Relaxed structures from a DFT study of these cases:
- a 2-atom Au cluster on bare MgO(100)
- a single Au adatom on bare MgO(100)
- a 3-atom Au cluster on bare MgO(100)
- a 4-atom Au cluster on bare MgO(100)
- a 5-atom Au cluster on bare MgO(100)
- a 6-atom Au cluster on bare MgO(100)

They can include metastable forms and reference structures, such as a clean host or a free molecule. Learned potentials proposed many of the starting structures, and made any amorphous part.

A slab (AuMg48O48, net moment 1 μB), relaxed in r2SCAN+rVV10 with the first 32 atoms held:
97
Lattice="11.8655 0 0 0 11.8655 0 0 0 22.7" pbc="T T F"
O 1.465 1.476 2
O 4.431 1.476 2
O 7.398 1.476 2
O 10.364 1.476 2
Mg 2.948 2.96 2.04
Mg 5.915 2.96 2.04
Mg 8.881 2.96 2.04
Mg 11.847 2.96 2.04
O 1.465 4.443 2
O 4.431 4.443 2
O 7.398 4.443 2
O 10.364 4.443 2
Mg 2.948 5.926 2.04
Mg 5.915 5.926 2.04
Mg 8.881 5.926 2.04
Mg 11.847 5.926 2.04
O 1.465 7.409 2
O 4.431 7.409 2
O 7.398 7.409 2
O 10.364 7.409 2
Mg 2.948 8.892 2.04
Mg 5.915 8.892 2.04
Mg 8.881 8.892 2.04
Mg 11.847 8.892 2.04
O 1.465 10.376 2
O 4.431 10.376 2
O 7.398 10.376 2
O 10.364 10.376 2
Mg 2.948 11.859 2.04
Mg 5.915 11.859 2.04
Mg 8.881 11.859 2.04
Mg 11.847 11.859 2.04
Mg 1.464 1.476 4.12
Mg 4.431 1.476 4.119
Mg 7.399 1.476 4.121
Mg 10.364 1.476 4.12
O 2.948 2.96 4.12
O 5.915 2.96 4.12
O 8.881 2.959 4.119
O 11.847 2.959 4.119
Mg 1.463 4.441 4.12
Mg 4.431 4.444 4.127
Mg 7.4 4.441 4.12
Mg 10.364 4.442 4.121
O 2.953 5.931 4.13
O 5.91 5.931 4.13
O 8.88 5.925 4.12
O 11.848 5.925 4.12
Mg 1.466 7.409 4.127
Mg 4.431 7.409 4.089
Mg 7.397 7.409 4.127
Mg 10.364 7.409 4.12
O 2.953 8.887 4.13
O 5.91 8.887 4.13
O 8.88 8.893 4.12
O 11.848 8.893 4.12
Mg 1.463 10.378 4.12
Mg 4.431 10.375 4.127
Mg 7.4 10.378 4.12
Mg 10.364 10.376 4.121
O 2.948 11.858 4.12
O 5.915 11.858 4.12
O 8.882 11.859 4.12
O 11.847 11.859 4.12
Mg 2.948 -0.001 6.204
Mg 5.914 -0.001 6.204
O 1.465 1.476 6.239
O 4.431 1.476 6.237
O 7.398 1.476 6.239
O 10.364 1.476 6.239
Mg 2.948 2.954 6.204
Mg 5.914 2.954 6.204
Mg 8.883 2.958 6.204
Mg 11.846 2.958 6.203
O 1.458 4.436 6.238
O 4.431 4.443 6.233
O 7.404 4.436 6.238
O 10.364 4.443 6.239
Mg 2.915 5.893 6.228
Mg 5.948 5.893 6.226
Mg 8.887 5.926 6.204
Mg 11.841 5.926 6.204
O 1.464 7.409 6.233
O 4.432 7.409 6.225
O 7.397 7.409 6.233
O 10.364 7.409 6.237
Mg 2.915 8.925 6.228
Mg 5.948 8.926 6.226
Mg 8.887 8.892 6.204
Mg 11.841 8.892 6.204
O 1.458 10.382 6.238
O 4.431 10.375 6.234
O 7.404 10.382 6.238
O 10.364 10.375 6.239
Mg 8.883 11.86 6.204
Mg 11.846 11.86 6.203
Au 4.415 7.409 8.426

A slab (AuMg48O48, net moment 1 μB), relaxed in PBEsol with the first 32 atoms held:
97
Lattice="11.8655 0 0 0 11.8655 0 0 0 22.7" pbc="T T F"
O 1.465 1.476 2
O 4.431 1.476 2
O 7.398 1.476 2
O 10.364 1.476 2
Mg 2.948 2.96 2.04
Mg 5.915 2.96 2.04
Mg 8.881 2.96 2.04
Mg 11.847 2.96 2.04
O 1.465 4.443 2
O 4.431 4.443 2
O 7.398 4.443 2
O 10.364 4.443 2
Mg 2.948 5.926 2.04
Mg 5.915 5.926 2.04
Mg 8.881 5.926 2.04
Mg 11.847 5.926 2.04
O 1.465 7.409 2
O 4.431 7.409 2
O 7.398 7.409 2
O 10.364 7.409 2
Mg 2.948 8.892 2.04
Mg 5.915 8.892 2.04
Mg 8.881 8.892 2.04
Mg 11.847 8.892 2.04
O 1.465 10.376 2
O 4.431 10.376 2
O 7.398 10.376 2
O 10.364 10.376 2
Mg 2.948 11.859 2.04
Mg 5.915 11.859 2.04
Mg 8.881 11.859 2.04
Mg 11.847 11.859 2.04
Mg 1.464 1.476 4.135
Mg 4.431 1.476 4.134
Mg 7.399 1.476 4.135
Mg 10.364 1.476 4.134
O 2.947 2.96 4.133
O 5.915 2.96 4.133
O 8.882 2.959 4.132
O 11.847 2.959 4.132
Mg 1.463 4.441 4.135
Mg 4.431 4.444 4.142
Mg 7.399 4.441 4.135
Mg 10.364 4.442 4.135
O 2.953 5.93 4.144
O 5.91 5.93 4.143
O 8.88 5.925 4.133
O 11.848 5.925 4.133
Mg 1.466 7.409 4.142
Mg 4.431 7.409 4.101
Mg 7.397 7.409 4.142
Mg 10.364 7.409 4.134
O 2.953 8.888 4.143
O 5.91 8.888 4.143
O 8.88 8.893 4.133
O 11.848 8.893 4.133
Mg 1.463 10.377 4.135
Mg 4.431 10.374 4.142
Mg 7.399 10.377 4.135
Mg 10.364 10.376 4.135
O 2.947 11.858 4.133
O 5.915 11.858 4.133
O 8.882 11.859 4.133
O 11.847 11.859 4.133
Mg 2.948 -0.001 6.229
Mg 5.915 -0.001 6.229
Mg 2.948 2.954 6.229
Mg 5.915 2.954 6.229
Mg 8.883 2.958 6.228
Mg 11.846 2.958 6.228
Mg 8.887 5.926 6.229
Mg 11.842 5.926 6.229
O 4.432 7.409 6.245
Mg 8.887 8.893 6.229
Mg 11.842 8.893 6.229
Mg 8.883 11.861 6.228
Mg 11.846 11.861 6.228
O 1.465 1.476 6.269
O 4.431 1.476 6.268
O 7.398 1.476 6.269
O 10.364 1.476 6.269
O 1.457 4.435 6.268
O 4.431 4.44 6.262
O 7.405 4.435 6.268
O 10.364 4.443 6.269
Mg 2.916 5.894 6.258
Mg 5.947 5.894 6.257
O 1.462 7.409 6.262
O 7.401 7.409 6.263
O 10.364 7.409 6.268
Mg 2.916 8.925 6.258
Mg 5.947 8.925 6.257
O 1.457 10.383 6.268
O 4.431 10.379 6.262
O 7.405 10.383 6.268
O 10.364 10.376 6.269
Au 4.421 7.409 8.457

A slab (AuMg48O48, net moment 1 μB), relaxed in rev-vdW-DF2 with the first 32 atoms held:
97
Lattice="11.8655 0 0 0 11.8655 0 0 0 22.7" pbc="T T F"
O 1.465 1.476 2
O 4.431 1.476 2
O 7.398 1.476 2
O 10.364 1.476 2
Mg 2.948 2.96 2.04
Mg 5.915 2.96 2.04
Mg 8.881 2.96 2.04
Mg 11.847 2.96 2.04
O 1.465 4.443 2
O 4.431 4.443 2
O 7.398 4.443 2
O 10.364 4.443 2
Mg 2.948 5.926 2.04
Mg 5.915 5.926 2.04
Mg 8.881 5.926 2.04
Mg 11.847 5.926 2.04
O 1.465 7.409 2
O 4.431 7.409 2
O 7.398 7.409 2
O 10.364 7.409 2
Mg 2.948 8.892 2.04
Mg 5.915 8.892 2.04
Mg 8.881 8.892 2.04
Mg 11.847 8.892 2.04
O 1.465 10.376 2
O 4.431 10.376 2
O 7.398 10.376 2
O 10.364 10.376 2
Mg 2.948 11.859 2.04
Mg 5.915 11.859 2.04
Mg 8.881 11.859 2.04
Mg 11.847 11.859 2.04
Mg 4.431 1.476 4.149
O 8.881 2.959 4.15
O 11.847 2.959 4.15
Mg 4.431 7.409 4.118
Mg 10.364 7.409 4.15
O 11.847 11.859 4.15
Mg 1.464 1.476 4.151
Mg 7.399 1.476 4.151
Mg 10.364 1.476 4.15
O 2.948 2.96 4.15
O 5.915 2.96 4.15
Mg 1.463 4.441 4.15
Mg 4.431 4.443 4.157
Mg 7.399 4.441 4.15
Mg 10.364 4.442 4.151
O 2.953 5.931 4.161
O 5.91 5.931 4.16
O 8.88 5.925 4.151
O 11.848 5.925 4.15
Mg 1.466 7.409 4.157
Mg 7.397 7.409 4.157
O 2.953 8.887 4.16
O 5.91 8.887 4.16
O 8.88 8.893 4.15
O 11.848 8.893 4.15
Mg 1.463 10.377 4.15
Mg 4.431 10.375 4.157
Mg 7.399 10.377 4.15
Mg 10.364 10.376 4.151
O 2.948 11.858 4.151
O 5.915 11.858 4.15
O 8.881 11.859 4.15
O 1.465 1.476 6.298
O 4.431 1.476 6.297
O 7.398 1.476 6.298
O 10.364 1.476 6.299
Mg 2.948 2.954 6.266
Mg 5.914 2.954 6.266
Mg 8.883 2.958 6.265
Mg 11.846 2.958 6.265
O 1.458 4.436 6.298
O 4.431 4.443 6.291
O 7.404 4.436 6.298
O 10.364 4.443 6.298
Mg 2.917 5.894 6.29
Mg 5.946 5.895 6.29
Mg 8.886 5.926 6.266
Mg 11.842 5.926 6.266
O 1.465 7.409 6.291
O 4.432 7.409 6.292
O 7.397 7.409 6.291
O 10.364 7.409 6.298
Mg 2.917 8.924 6.29
Mg 5.946 8.924 6.29
Mg 8.886 8.892 6.266
Mg 11.842 8.892 6.266
O 1.458 10.382 6.298
O 4.431 10.375 6.291
O 7.404 10.382 6.298
O 10.364 10.376 6.298
Mg 2.948 11.864 6.266
Mg 5.914 11.864 6.266
Mg 8.883 11.86 6.265
Mg 11.846 11.86 6.265
Au 4.426 7.41 8.55

A slab (Au2Mg48O48), relaxed in r2SCAN+rVV10 with the first 32 atoms held:
98
Lattice="11.8655 0 0 0 11.8655 0 0 0 22.7" pbc="T T F"
O 1.465 1.476 2
O 4.431 1.476 2
O 7.398 1.476 2
O 10.364 1.476 2
Mg 2.948 2.96 2.04
Mg 5.915 2.96 2.04
Mg 8.881 2.96 2.04
Mg 11.847 2.96 2.04
O 1.465 4.443 2
O 4.431 4.443 2
O 7.398 4.443 2
O 10.364 4.443 2
Mg 2.948 5.926 2.04
Mg 5.915 5.926 2.04
Mg 8.881 5.926 2.04
Mg 11.847 5.926 2.04
O 1.465 7.409 2
O 4.431 7.409 2
O 7.398 7.409 2
O 10.364 7.409 2
Mg 2.948 8.892 2.04
Mg 5.915 8.892 2.04
Mg 8.881 8.892 2.04
Mg 11.847 8.892 2.04
O 1.465 10.376 2
O 4.431 10.376 2
O 7.398 10.376 2
O 10.364 10.376 2
Mg 2.948 11.859 2.04
Mg 5.915 11.859 2.04
Mg 8.881 11.859 2.04
Mg 11.847 11.859 2.04
Mg 1.465 1.476 4.094
Mg 4.432 1.476 4.125
Mg 7.398 1.476 4.12
Mg 10.363 1.476 4.125
O 2.943 2.955 4.13
O 5.914 2.96 4.12
O 8.882 2.96 4.12
O 11.853 2.954 4.13
Mg 1.465 4.444 4.125
Mg 4.435 4.447 4.119
Mg 7.398 4.444 4.122
Mg 10.36 4.447 4.12
O 2.949 5.925 4.12
O 5.915 5.927 4.119
O 8.88 5.927 4.119
O 11.847 5.925 4.12
Mg 1.465 7.409 4.12
Mg 4.433 7.409 4.121
Mg 7.398 7.409 4.12
Mg 10.363 7.409 4.122
O 2.949 8.893 4.12
O 5.915 8.892 4.119
O 8.88 8.892 4.119
O 11.847 8.893 4.12
Mg 1.465 10.375 4.125
Mg 4.435 10.372 4.118
Mg 7.398 10.374 4.121
Mg 10.36 10.371 4.119
O 2.943 11.864 4.129
O 5.914 11.858 4.12
O 8.882 11.858 4.12
O 11.852 11.864 4.13
O 1.465 1.477 6.243
O 4.43 1.476 6.232
O 7.398 1.476 6.237
O 10.365 1.476 6.231
Mg 2.989 3.001 6.219
Mg 5.922 2.96 6.206
Mg 8.874 2.96 6.206
Mg 11.808 2.999 6.219
O 1.466 4.442 6.232
O 7.398 4.443 6.238
O 4.44 4.451 6.235
O 10.356 4.451 6.236
Mg 2.949 5.933 6.206
Mg 5.917 5.928 6.205
Mg 8.879 5.928 6.205
Mg 11.847 5.933 6.207
O 1.465 7.409 6.237
O 4.431 7.409 6.238
O 7.398 7.409 6.238
O 10.364 7.409 6.238
Mg 2.949 8.885 6.206
Mg 5.917 8.89 6.205
Mg 8.879 8.89 6.205
Mg 11.847 8.885 6.206
O 1.465 10.377 6.232
O 4.439 10.367 6.236
O 7.398 10.376 6.238
O 10.356 10.367 6.235
Mg 2.989 11.818 6.221
Mg 11.806 11.818 6.218
Mg 5.922 11.858 6.206
Mg 8.874 11.858 6.206
Au 1.457 1.481 8.351
Au 1.445 1.489 10.823

A slab (Au2Mg48O48), relaxed in PBEsol with the first 32 atoms held:
98
Lattice="11.8655 0 0 0 11.8655 0 0 0 22.7" pbc="T T F"
O 1.465 1.476 2
O 4.431 1.476 2
O 7.398 1.476 2
O 10.364 1.476 2
Mg 2.948 2.96 2.04
Mg 5.915 2.96 2.04
Mg 8.881 2.96 2.04
Mg 11.847 2.96 2.04
O 1.465 4.443 2
O 4.431 4.443 2
O 7.398 4.443 2
O 10.364 4.443 2
Mg 2.948 5.926 2.04
Mg 5.915 5.926 2.04
Mg 8.881 5.926 2.04
Mg 11.847 5.926 2.04
O 1.465 7.409 2
O 4.431 7.409 2
O 7.398 7.409 2
O 10.364 7.409 2
Mg 2.948 8.892 2.04
Mg 5.915 8.892 2.04
Mg 8.881 8.892 2.04
Mg 11.847 8.892 2.04
O 1.465 10.376 2
O 4.431 10.376 2
O 7.398 10.376 2
O 10.364 10.376 2
Mg 2.948 11.859 2.04
Mg 5.915 11.859 2.04
Mg 8.881 11.859 2.04
Mg 11.847 11.859 2.04
O 2.942 0 4.146
O 11.854 0 4.146
Mg 1.465 1.476 4.107
Mg 4.432 1.476 4.14
Mg 7.398 1.476 4.134
Mg 10.363 1.476 4.14
O 2.942 2.953 4.146
O 5.914 2.96 4.132
O 8.882 2.96 4.133
O 11.854 2.953 4.146
Mg 1.465 4.444 4.14
Mg 4.435 4.446 4.133
Mg 7.398 4.444 4.136
Mg 10.361 4.446 4.134
O 2.949 5.925 4.133
O 5.915 5.927 4.132
O 8.88 5.927 4.132
O 11.847 5.925 4.133
Mg 1.465 7.409 4.134
Mg 4.432 7.409 4.135
Mg 7.398 7.409 4.134
Mg 10.363 7.409 4.136
O 2.949 8.893 4.133
O 5.915 8.892 4.132
O 8.88 8.892 4.132
O 11.847 8.893 4.133
Mg 1.465 10.375 4.14
Mg 4.434 10.372 4.133
Mg 7.398 10.374 4.135
Mg 10.361 10.372 4.134
O 5.914 11.858 4.133
O 8.882 11.858 4.133
Mg 2.989 3.001 6.25
Mg 5.922 2.96 6.231
Mg 8.874 2.96 6.231
Mg 2.949 5.933 6.231
Mg 5.917 5.928 6.229
Mg 8.879 5.928 6.229
Mg 11.847 5.933 6.231
Mg 2.949 8.885 6.231
Mg 5.917 8.89 6.229
Mg 8.878 8.89 6.229
Mg 11.847 8.885 6.231
Mg 5.922 11.858 6.231
Mg 8.873 11.858 6.231
O 1.465 1.477 6.281
O 4.431 1.476 6.26
O 7.398 1.476 6.266
O 10.364 1.476 6.261
Mg 11.807 3 6.25
O 1.465 4.443 6.261
O 7.398 4.443 6.267
O 4.441 4.452 6.265
O 10.355 4.452 6.265
O 1.465 7.409 6.266
O 4.432 7.409 6.267
O 7.398 7.409 6.268
O 10.364 7.409 6.267
O 1.465 10.376 6.26
O 4.441 10.366 6.265
O 7.398 10.375 6.267
O 10.355 10.366 6.265
Mg 2.989 11.818 6.25
Mg 11.806 11.818 6.25
Au 1.463 1.475 8.377
Au 1.463 1.469 10.848

A slab (Au2Mg48O48), relaxed in rev-vdW-DF2 with the first 32 atoms held:
98
Lattice="11.8655 0 0 0 11.8655 0 0 0 22.7" pbc="T T F"
O 1.465 1.476 2
O 4.431 1.476 2
O 7.398 1.476 2
O 10.364 1.476 2
Mg 2.948 2.96 2.04
Mg 5.915 2.96 2.04
Mg 8.881 2.96 2.04
Mg 11.847 2.96 2.04
O 1.465 4.443 2
O 4.431 4.443 2
O 7.398 4.443 2
O 10.364 4.443 2
Mg 2.948 5.926 2.04
Mg 5.915 5.926 2.04
Mg 8.881 5.926 2.04
Mg 11.847 5.926 2.04
O 1.465 7.409 2
O 4.431 7.409 2
O 7.398 7.409 2
O 10.364 7.409 2
Mg 2.948 8.892 2.04
Mg 5.915 8.892 2.04
Mg 8.881 8.892 2.04
Mg 11.847 8.892 2.04
O 1.465 10.376 2
O 4.431 10.376 2
O 7.398 10.376 2
O 10.364 10.376 2
Mg 2.948 11.859 2.04
Mg 5.915 11.859 2.04
Mg 8.881 11.859 2.04
Mg 11.847 11.859 2.04
Mg 1.465 1.476 4.124
Mg 4.435 4.446 4.149
Mg 10.361 4.446 4.15
O 5.915 5.927 4.149
O 8.88 5.927 4.149
O 5.915 8.892 4.149
O 8.88 8.892 4.149
Mg 4.435 10.372 4.149
Mg 10.361 10.372 4.149
O 2.942 -0.001 4.161
Mg 4.432 1.476 4.155
Mg 7.398 1.476 4.15
Mg 10.363 1.476 4.156
O 2.942 2.954 4.161
O 5.914 2.96 4.15
O 8.882 2.96 4.15
O 11.853 2.954 4.161
Mg 1.465 4.444 4.156
Mg 7.398 4.444 4.152
O 2.949 5.925 4.15
O 11.847 5.925 4.15
Mg 1.465 7.409 4.15
Mg 4.432 7.409 4.152
Mg 7.398 7.409 4.151
Mg 10.363 7.409 4.152
O 2.949 8.893 4.15
O 11.847 8.893 4.15
Mg 1.465 10.375 4.156
Mg 7.398 10.374 4.152
O 5.914 11.858 4.15
O 8.882 11.858 4.15
O 11.853 11.864 4.161
O 1.465 1.476 6.315
O 4.43 1.476 6.289
O 7.398 1.476 6.296
O 10.366 1.476 6.289
Mg 2.988 3 6.282
Mg 5.922 2.96 6.268
Mg 8.874 2.96 6.268
Mg 11.808 2.999 6.282
O 1.465 4.441 6.289
O 7.398 4.443 6.297
O 4.44 4.451 6.295
O 10.356 4.451 6.295
Mg 2.949 5.933 6.268
Mg 5.917 5.928 6.267
Mg 8.879 5.928 6.267
Mg 11.847 5.933 6.269
O 1.465 7.409 6.296
O 4.431 7.409 6.297
O 7.398 7.409 6.297
O 10.364 7.409 6.297
Mg 2.948 8.885 6.268
Mg 5.917 8.89 6.267
Mg 8.879 8.89 6.267
Mg 11.847 8.885 6.268
O 1.465 10.377 6.289
O 4.439 10.367 6.295
O 7.398 10.376 6.297
O 10.356 10.367 6.295
Mg 2.988 11.819 6.283
Mg 11.807 11.819 6.282
Mg 5.922 11.858 6.268
Mg 8.874 11.858 6.268
Au 1.461 1.479 8.442
Au 1.455 1.483 10.937

A slab (Au3Mg48O48, net moment 1 μB), relaxed in r2SCAN+rVV10 with the first 32 atoms held:
99
Lattice="11.8655 0 0 0 11.8655 0 0 0 22.7" pbc="T T F"
O 1.465 1.476 2
O 4.431 1.476 2
O 7.398 1.476 2
O 10.364 1.476 2
Mg 2.948 2.96 2.04
Mg 5.915 2.96 2.04
Mg 8.881 2.96 2.04
Mg 11.847 2.96 2.04
O 1.465 4.443 2
O 4.431 4.443 2
O 7.398 4.443 2
O 10.364 4.443 2
Mg 2.948 5.926 2.04
Mg 5.915 5.926 2.04
Mg 8.881 5.926 2.04
Mg 11.847 5.926 2.04
O 1.465 7.409 2
O 4.431 7.409 2
O 7.398 7.409 2
O 10.364 7.409 2
Mg 2.948 8.892 2.04
Mg 5.915 8.892 2.04
Mg 8.881 8.892 2.04
Mg 11.847 8.892 2.04
O 1.465 10.376 2
O 4.431 10.376 2
O 7.398 10.376 2
O 10.364 10.376 2
Mg 2.948 11.859 2.04
Mg 5.915 11.859 2.04
Mg 8.881 11.859 2.04
Mg 11.847 11.859 2.04
O 8.889 0.003 4.138
Mg 1.461 1.465 4.104
Mg 4.435 1.471 4.119
Mg 7.4 1.476 4.134
Mg 10.366 1.476 4.105
O 8.886 2.949 4.138
O 2.961 2.967 4.116
O 5.91 2.97 4.138
O 11.835 2.953 4.116
Mg 4.429 4.444 4.105
Mg 7.396 4.443 4.134
Mg 10.361 4.448 4.119
Mg 1.469 4.454 4.105
O 2.963 5.923 4.127
O 5.907 5.916 4.138
O 8.874 5.927 4.118
O 11.844 5.934 4.107
Mg 1.464 7.412 4.121
Mg 4.43 7.408 4.128
Mg 7.398 7.41 4.123
Mg 10.364 7.412 4.118
O 2.949 8.889 4.119
O 5.916 8.889 4.12
O 8.879 8.895 4.12
O 11.846 8.896 4.119
Mg 1.466 10.372 4.121
Mg 4.431 10.373 4.118
Mg 7.398 10.374 4.123
Mg 10.365 10.376 4.128
O 2.952 11.851 4.107
O 5.922 11.858 4.118
O 11.833 11.861 4.127
O 1.469 1.453 6.154
O 4.437 1.465 6.211
O 7.4 1.473 6.25
Mg 2.901 2.891 6.186
Mg 5.925 2.934 6.237
Mg 0.03 3.028 6.187
Mg 8.87 2.985 6.237
O 7.395 4.447 6.25
O 1.461 4.466 6.154
O 10.359 4.454 6.211
Mg 8.888 5.932 6.205
Mg 11.843 5.936 6.199
Mg 2.917 5.95 6.228
Mg 5.936 5.952 6.233
O 1.458 7.417 6.233
O 4.432 7.41 6.241
O 7.402 7.414 6.241
O 10.363 7.412 6.232
Mg 2.949 8.894 6.207
Mg 5.912 8.896 6.206
Mg 8.883 8.889 6.207
Mg 11.847 8.891 6.207
O 1.471 10.367 6.233
O 4.433 10.372 6.232
O 7.394 10.371 6.241
O 10.364 10.374 6.242
Mg 0.013 11.834 6.228
Mg 2.953 11.849 6.199
Mg 8.859 11.832 6.233
Mg 5.908 11.853 6.205
O 10.339 1.462 6.352
O 4.456 4.457 6.352
Au 11.321 1.87 8.441
Au 3.472 4.049 8.441
Au 1.464 2.96 9.642

A slab (Au3Mg48O48, net moment 1 μB), relaxed in r2SCAN+rVV10 with the first 32 atoms held:
99
Lattice="11.8655 0 0 0 11.8655 0 0 0 22.7" pbc="T T F"
O 1.465 1.476 2
O 4.431 1.476 2
O 7.398 1.476 2
O 10.364 1.476 2
Mg 2.948 2.96 2.04
Mg 5.915 2.96 2.04
Mg 8.881 2.96 2.04
Mg 11.847 2.96 2.04
O 1.465 4.443 2
O 4.431 4.443 2
O 7.398 4.443 2
O 10.364 4.443 2
Mg 2.948 5.926 2.04
Mg 5.915 5.926 2.04
Mg 8.881 5.926 2.04
Mg 11.847 5.926 2.04
O 1.465 7.409 2
O 4.431 7.409 2
O 7.398 7.409 2
O 10.364 7.409 2
Mg 2.948 8.892 2.04
Mg 5.915 8.892 2.04
Mg 8.881 8.892 2.04
Mg 11.847 8.892 2.04
O 1.465 10.376 2
O 4.431 10.376 2
O 7.398 10.376 2
O 10.364 10.376 2
Mg 2.948 11.859 2.04
Mg 5.915 11.859 2.04
Mg 8.881 11.859 2.04
Mg 11.847 11.859 2.04
O 2.961 0.001 4.117
O 5.91 0.004 4.138
Mg 1.468 1.487 4.106
Mg 4.429 1.477 4.106
Mg 7.396 1.476 4.134
Mg 10.361 1.481 4.12
O 5.906 2.95 4.138
O 2.963 2.957 4.126
O 8.873 2.961 4.118
O 11.843 2.968 4.107
Mg 1.464 4.446 4.121
Mg 4.43 4.442 4.129
Mg 7.398 4.444 4.123
Mg 10.364 4.446 4.119
O 2.949 5.922 4.119
O 5.916 5.923 4.12
O 8.88 5.929 4.121
O 11.846 5.93 4.119
Mg 1.466 7.406 4.121
Mg 4.431 7.406 4.118
Mg 7.398 7.408 4.123
Mg 10.365 7.41 4.129
O 2.952 8.884 4.107
O 5.922 8.891 4.118
O 8.889 8.902 4.138
O 11.832 8.895 4.126
Mg 1.461 10.365 4.106
Mg 4.435 10.371 4.12
Mg 7.4 10.375 4.134
Mg 10.366 10.375 4.106
O 8.886 11.848 4.138
O 11.834 11.851 4.117
Mg 8.87 0.019 6.238
Mg 0.028 0.061 6.189
O 1.461 1.501 6.155
O 10.358 1.487 6.212
Mg 2.917 2.984 6.229
Mg 5.937 2.986 6.233
Mg 8.888 2.966 6.205
Mg 11.843 2.969 6.2
O 4.432 4.443 6.244
O 7.402 4.447 6.242
O 10.363 4.446 6.234
O 1.458 4.451 6.234
Mg 2.948 5.928 6.208
Mg 5.912 5.929 6.207
Mg 8.884 5.923 6.208
Mg 11.847 5.925 6.208
O 1.471 7.401 6.234
O 4.433 7.406 6.233
O 7.394 7.405 6.242
O 10.364 7.409 6.244
Mg 0.013 8.869 6.229
Mg 2.953 8.883 6.2
Mg 5.908 8.886 6.205
Mg 8.859 8.866 6.233
O 1.469 10.351 6.155
O 4.438 10.365 6.212
Mg 2.901 11.79 6.189
Mg 5.926 11.833 6.238
O 7.394 1.48 6.251
O 7.401 10.372 6.251
O 4.457 1.492 6.352
O 10.338 10.361 6.352
Au 3.49 1.088 8.446
Au 11.307 10.762 8.448
Au 1.469 11.852 9.62

A slab (Au3Mg48O48, net moment 1 μB), relaxed in r2SCAN+rVV10 with the first 32 atoms held:
99
Lattice="11.8655 0 0 0 11.8655 0 0 0 22.7" pbc="T T F"
O 1.465 1.476 2
O 4.431 1.476 2
O 7.398 1.476 2
O 10.364 1.476 2
Mg 2.948 2.96 2.04
Mg 5.915 2.96 2.04
Mg 8.881 2.96 2.04
Mg 11.847 2.96 2.04
O 1.465 4.443 2
O 4.431 4.443 2
O 7.398 4.443 2
O 10.364 4.443 2
Mg 2.948 5.926 2.04
Mg 5.915 5.926 2.04
Mg 8.881 5.926 2.04
Mg 11.847 5.926 2.04
O 1.465 7.409 2
O 4.431 7.409 2
O 7.398 7.409 2
O 10.364 7.409 2
Mg 2.948 8.892 2.04
Mg 5.915 8.892 2.04
Mg 8.881 8.892 2.04
Mg 11.847 8.892 2.04
O 1.465 10.376 2
O 4.431 10.376 2
O 7.398 10.376 2
O 10.364 10.376 2
Mg 2.948 11.859 2.04
Mg 5.915 11.859 2.04
Mg 8.881 11.859 2.04
Mg 11.847 11.859 2.04
Mg 1.466 1.477 4.121
Mg 4.429 1.479 4.12
Mg 7.397 1.477 4.127
Mg 10.365 1.478 4.12
O 2.948 2.96 4.119
O 5.914 2.959 4.119
O 8.881 2.96 4.121
O 11.848 2.961 4.12
Mg 1.467 4.441 4.12
Mg 4.43 4.442 4.121
Mg 7.396 4.441 4.12
Mg 10.365 4.442 4.128
O 2.947 5.925 4.12
O 5.913 5.924 4.116
O 8.889 5.931 4.128
O 11.845 5.928 4.128
Mg 1.466 7.408 4.127
Mg 4.429 7.408 4.12
Mg 7.394 7.406 4.123
Mg 10.37 7.403 4.097
O 2.948 8.892 4.121
O 5.919 8.9 4.128
O 8.881 8.892 4.132
O 11.843 8.884 4.128
Mg 1.467 10.377 4.12
Mg 4.431 10.377 4.127
Mg 7.392 10.382 4.097
Mg 10.367 10.379 4.123
O 2.949 11.86 4.12
O 5.917 11.856 4.128
O 8.873 11.854 4.128
O 11.849 11.86 4.116
Mg 5.883 0.025 6.226
Mg 8.909 0.028 6.229
O 1.465 1.476 6.237
O 4.425 1.483 6.238
O 7.397 1.48 6.237
O 10.37 1.481 6.236
Mg 2.948 2.96 6.206
Mg 5.913 2.965 6.207
Mg 8.881 2.96 6.21
Mg 11.849 2.954 6.208
O 1.471 4.436 6.239
O 4.432 4.443 6.237
O 7.392 4.438 6.235
O 10.365 4.44 6.237
Mg 0.014 5.894 6.226
Mg 2.953 5.925 6.208
Mg 5.91 5.922 6.204
Mg 8.852 5.891 6.229
O 1.468 7.408 6.237
O 4.427 7.404 6.236
O 7.395 7.406 6.201
O 10.396 7.378 6.249
Mg 0.016 8.921 6.228
Mg 2.948 8.892 6.21
Mg 5.88 8.864 6.229
Mg 8.88 8.893 6.203
O 1.47 10.381 6.235
O 4.428 10.376 6.237
O 7.366 10.407 6.249
O 10.367 10.378 6.202
Mg 2.943 11.86 6.207
Mg 11.851 11.863 6.204
Au 10.051 7.715 8.422
Au 7.708 10.059 8.424
Au 8.877 8.881 10.36
